Relaxed surfaces of RhZn (Pm-3m)

Miller indices refer to the conventional cell with roughly a = 3.0 Å. A slab's termination, or an adsorbate's site, needn't be the most stable one. Unless it was free, the lattice is the bulk crystal's, which may come from another functional.

A (110) slab with H added as an adsorbate (HRh8Zn8), relaxed in RPBE with the first 8 atoms held:
17
Lattice="3.0455 4.3071 0 -3.0455 4.3071 0 0 0 20.8006" pbc="T T F"
Zn -1.523 4.307 5.833
Zn 1.523 4.307 5.833
Rh 0 2.154 6.037
Rh 0 6.461 6.037
Rh 0 0 8.026
Rh 0 4.307 8.026
Zn -1.523 2.154 8.137
Zn 1.523 2.154 8.137
Zn -1.523 4.314 10.183
Zn 1.523 4.315 10.154
Rh 0 2.162 10.266
Rh 0 6.469 10.266
Rh 0.027 4.32 12.317
Rh 3.019 4.32 12.317
Zn -1.523 2.181 12.449
Zn 1.523 2.156 12.446
H -1.523 4.359 13.147

A (110) slab with H added as an adsorbate (HRh8Zn8), relaxed in RPBE with the first 8 atoms held:
17
Lattice="3.0455 4.3071 0 -3.0455 4.3071 0 0 0 20.8006" pbc="T T F"
Zn -1.523 4.307 5.833
Zn 1.523 4.307 5.833
Rh 0 2.154 6.037
Rh 0 6.461 6.037
Rh 0 0 8.026
Rh 0 4.307 8.026
Zn -1.523 2.154 8.137
Zn 1.523 2.154 8.137
Zn -1.506 4.307 10.138
Zn 1.506 4.307 10.138
Rh 0 2.145 10.302
Rh 0 6.469 10.302
Rh 0 4.307 12.243
Rh 0 0 12.263
Zn -1.523 2.154 12.522
Zn 1.523 2.154 12.522
H 0 0 13.838

A (110) slab with CO added as an adsorbate (CORh8Zn8), relaxed in RPBE with the first 8 atoms held:
18
Lattice="3.0455 4.3071 0 -3.0455 4.3071 0 0 0 20.8006" pbc="T T F"
Zn -1.523 4.307 5.833
Zn 1.523 4.307 5.833
Rh 0 2.154 6.037
Rh 0 6.461 6.037
Rh 0 0 8.026
Rh 0 4.307 8.026
Zn -1.523 2.154 8.137
Zn 1.523 2.154 8.137
Zn -1.557 4.304 10.18
Zn 1.557 4.304 10.18
Rh 0 2.167 10.266
Rh 0 6.441 10.266
Rh 0 4.305 12.24
Zn -1.522 6.459 12.446
Zn 1.522 6.459 12.446
Rh 0 8.612 12.485
C 0 8.613 14.34
O 0 -0.001 15.503

A (110) slab with CO added as an adsorbate (CORh8Zn8), relaxed in RPBE with the first 8 atoms held:
18
Lattice="3.0455 4.3071 0 -3.0455 4.3071 0 0 0 20.8006" pbc="T T F"
Zn -1.523 4.307 5.833
Zn 1.523 4.307 5.833
Rh 0 2.154 6.037
Rh 0 6.461 6.037
Rh 0 0 8.026
Rh 0 4.307 8.026
Zn -1.523 2.154 8.137
Zn 1.523 2.154 8.137
Zn -1.525 4.303 10.174
Zn 1.522 4.302 10.168
Rh -0.001 2.149 10.263
Rh -0.001 6.456 10.263
Zn 1.52 2.237 12.431
Rh -2.966 4.3 12.375
Rh -0.086 4.3 12.374
Zn 1.52 6.361 12.43
C -1.523 4.295 13.787
O -1.525 4.293 14.975
